Relaxed structures: P-3m1 PtSe2(0001) on R-3m Bi2Te3(0001)

4 cells of PtSe2(0001) on 3 of Bi2Te3(0001), with [2-1-10] along [10-10]; the film is strained by +2.0% and +2.0% in the plane and −2.9% along its normal. The learned potential PET-MAD placed the film on the substrate, for up to three pairs of terminations. DFT then relaxed up to 6 Å on each side of the interface, with the rest of the substrate held and the rest of the film rigid, and the same atoms of each slab alone.

The strained slab of P-3m1 PtSe2(0001) alone (12 Pt and 24 Se atoms), relaxed in r2SCAN+rVV10:
36
Lattice="0 7.6092 0 -6.5898 -3.8046 0 0 0 25.92" pbc="T T F"
Se -3.932 1.374 6.527
Se -0.637 3.276 6.526
Se -3.932 5.178 6.526
Se -0.637 7.081 6.526
Pt -5.03 -0.528 7.791
Pt -1.735 1.374 7.791
Pt -5.03 3.277 7.792
Pt -1.736 5.179 7.79
Se -6.129 -2.431 9.04
Se -2.834 -0.53 9.04
Se -6.128 1.373 9.04
Se -2.833 3.275 9.039
Se -3.933 1.379 11.698
Se -0.638 3.281 11.698
Se -3.933 5.184 11.698
Se -0.638 7.086 11.698
Pt -5.032 -0.522 12.961
Pt -1.737 1.38 12.961
Pt -5.032 3.283 12.961
Pt -1.737 5.185 12.961
Se -6.129 -2.425 14.222
Se -2.834 -0.522 14.222
Se -6.129 1.38 14.222
Se -2.834 3.282 14.222
Se -3.929 1.373 16.882
Se -0.634 3.276 16.882
Se -3.929 5.178 16.882
Se -0.634 7.08 16.882
Pt -5.026 -0.529 18.13
Pt -1.731 1.374 18.13
Pt -5.026 3.276 18.13
Pt -1.731 5.178 18.13
Se -6.125 -2.431 19.394
Se -2.83 -0.529 19.394
Se -6.125 1.373 19.394
Se -2.83 3.276 19.394
